Relaxed point defects in Rb2BaO2 (P212121)

Each is one defect in a periodic cell, named by the atoms that it adds and removes. Nearby atoms may have rearranged, and its site needn't be the most stable one. Unless it was free, the lattice is the bulk crystal's, which may come from another functional.

F in place of one O atom (Ba12FO23Rb24, charge +1), loosely relaxed in r2SCAN:
60
Lattice="-7.0243 6.7396 0 0 0 10.3976 7.0243 13.4792 0" pbc="T T T"
Rb -1.228 5.614 0.04
Rb -1.256 12.335 0.05
Rb 5.759 12.256 0.065
F -5.775 6.99 0.153
O 1.219 7.182 0.213
O 1.227 13.902 0.231
Ba -3.76 8.298 1.313
Ba 3.226 8.303 1.355
Ba 3.229 14.995 1.381
Rb -0.515 9.235 2.21
Rb -0.528 15.885 2.183
Rb -0.653 2.605 2.333
O -2.11 6.827 2.535
O -2.096 13.503 2.55
O 5.016 13.529 2.522
O -4.956 10.081 2.573
O 2.126 16.894 2.641
O 2.106 10.148 2.664
Rb 0.569 5.871 2.986
Rb 0.553 12.566 3.002
Rb 0.514 19.211 3.112
Ba -3.223 4.963 3.849
Ba -3.228 11.643 3.801
Ba 3.817 11.682 3.814
O -1.226 3.793 4.957
O -1.245 10.526 4.962
O -1.198 17.312 4.959
Rb -5.72 8.98 5.142
Rb 1.281 15.722 5.149
Rb -2.195 7.898 5.24
Rb 1.281 8.958 5.152
Rb -2.251 14.634 5.238
Rb 4.799 14.602 5.279
O 2.276 6.28 5.412
O 2.305 13.082 5.412
O -4.745 6.322 5.48
Ba 0.286 11.934 6.536
Ba 0.283 5.186 6.579
Ba 0.273 18.667 6.611
Rb -2.978 4.291 7.352
Rb -2.98 11.041 7.376
Rb 4.045 11.031 7.383
O -1.439 13.433 7.739
O -1.453 6.714 7.754
O 1.42 10.093 7.829
O 5.606 13.483 7.83
O 1.366 3.301 7.906
O 1.422 16.832 7.886
Rb -4.093 7.602 8.116
Rb 2.953 7.668 8.198
Rb 2.912 14.362 8.183
Ba -0.3 8.581 9.023
Ba -0.312 15.284 9.028
Ba -0.361 1.859 9.089
O -2.304 2.983 10.178
O -2.284 9.694 10.227
O 4.741 9.712 10.172
Rb 2.28 4.575 10.335
Rb 2.218 11.245 10.337
Rb 2.319 17.908 10.341

F in place of one O atom (Ba12FO23Rb24, charge -1), relaxed in r2SCAN:
60
Lattice="-7.0243 6.7396 0 0 0 10.3976 7.0243 13.4792 0" pbc="T T T"
Rb -1.296 12.343 0.068
Rb 5.611 12.28 0.105
O 1.199 7.211 0.257
O 1.177 13.901 0.27
F -6.107 7.154 0.612
Ba -3.761 8.289 1.3
Ba 3.222 8.3 1.378
Ba 3.195 15.005 1.388
Rb -0.491 9.211 2.176
Rb -0.522 15.883 2.195
Rb -0.583 2.473 2.269
O -2.088 6.843 2.514
O -4.919 10.096 2.586
O -2.092 13.515 2.557
O 4.911 13.505 2.583
O 2.116 10.144 2.682
O 2.114 16.868 2.691
Rb 0.543 5.827 2.97
Rb 0.535 12.539 3.045
Rb 0.472 19.2 3.122
Ba -3.205 4.96 3.819
Ba -3.209 11.64 3.804
Ba 3.799 11.66 3.889
O -1.189 3.801 4.883
O -1.171 10.582 4.925
O -1.193 17.288 4.985
Rb -5.712 8.937 5.121
Rb -2.128 7.937 5.165
Rb 1.303 8.951 5.171
Rb 1.271 15.688 5.167
Rb -2.227 14.625 5.253
Rb 4.788 14.653 5.284
O 2.332 6.273 5.434
O -4.691 6.294 5.478
O 2.31 13.056 5.484
Ba 0.298 5.16 6.528
Ba 0.295 11.931 6.574
Ba 0.307 18.661 6.609
Rb -3.019 4.345 7.383
Rb 4.049 11.034 7.42
Rb -3.02 11.105 7.379
O -1.347 6.755 7.648
O -1.437 13.447 7.755
O 5.616 13.45 7.809
O 1.34 3.331 7.938
O 1.418 10.083 7.864
O 1.408 16.784 7.862
Rb -3.954 7.741 7.985
Rb 2.957 7.686 8.214
Rb 2.949 14.392 8.215
Ba -0.306 8.564 9.029
Ba -0.319 15.293 9.048
Ba -0.358 1.822 9.08
O -2.369 2.913 10.116
O 4.677 9.684 10.142
O -2.292 9.713 10.191
Rb 2.25 4.587 10.346
Rb -1.275 5.563 10.391
Rb 2.163 11.248 10.363
Rb 2.186 17.929 10.356

F in place of one O atom (Ba12FO23Rb24, atomic moments summing to 0.6 μB), relaxed in r2SCAN:
60
Lattice="-7.0243 6.7396 0 0 0 10.3976 7.0243 13.4792 0" pbc="T T T"
Rb -1.252 5.58 0.008
Rb -1.268 12.341 0.056
Rb 5.653 12.278 0.103
O 1.203 7.203 0.238
O 1.2 13.905 0.248
F -6.026 7.073 0.496
Ba -3.756 8.276 1.296
Ba 3.216 8.3 1.375
Ba 3.196 15.005 1.395
Rb -0.499 9.196 2.173
Rb -0.529 15.879 2.187
Rb -0.613 2.504 2.282
O -2.096 6.826 2.526
O -2.095 13.508 2.547
O -4.936 10.076 2.572
O 4.941 13.515 2.574
O 2.105 10.143 2.685
O 2.108 16.883 2.681
Rb 0.552 5.823 2.98
Rb 0.536 12.533 3.045
Rb 0.492 19.21 3.116
Ba -3.212 4.956 3.838
Ba -3.215 11.634 3.787
Ba 3.8 11.666 3.873
O -1.205 3.785 4.917
O -1.204 10.567 4.948
O -1.207 17.294 4.996
Rb -5.719 8.966 5.131
Rb -2.178 7.927 5.186
Rb 1.274 8.949 5.17
Rb -2.251 14.623 5.248
Rb 1.262 15.706 5.169
Rb 4.785 14.628 5.291
O 2.311 6.265 5.412
O -4.72 6.319 5.467
O 2.302 13.075 5.462
Ba 0.292 5.173 6.54
Ba 0.294 11.936 6.571
Ba 0.296 18.669 6.607
Rb -3.01 11.095 7.35
Rb -2.996 4.333 7.384
Rb 4.052 11.04 7.412
O -1.381 6.747 7.667
O -1.44 13.45 7.753
O 5.619 13.464 7.83
O 1.344 3.321 7.928
O 1.422 10.09 7.859
O 1.414 16.819 7.877
Rb -3.998 7.701 8.033
Rb 2.955 7.693 8.225
Rb 2.937 14.4 8.223
Ba -0.311 8.572 9.021
Ba -0.316 15.3 9.041
Ba -0.358 1.838 9.098
O -2.346 2.933 10.149
O -2.288 9.706 10.207
O 4.703 9.694 10.164
Rb 2.277 4.582 10.339
Rb 2.19 11.247 10.362
Rb 2.225 17.933 10.363
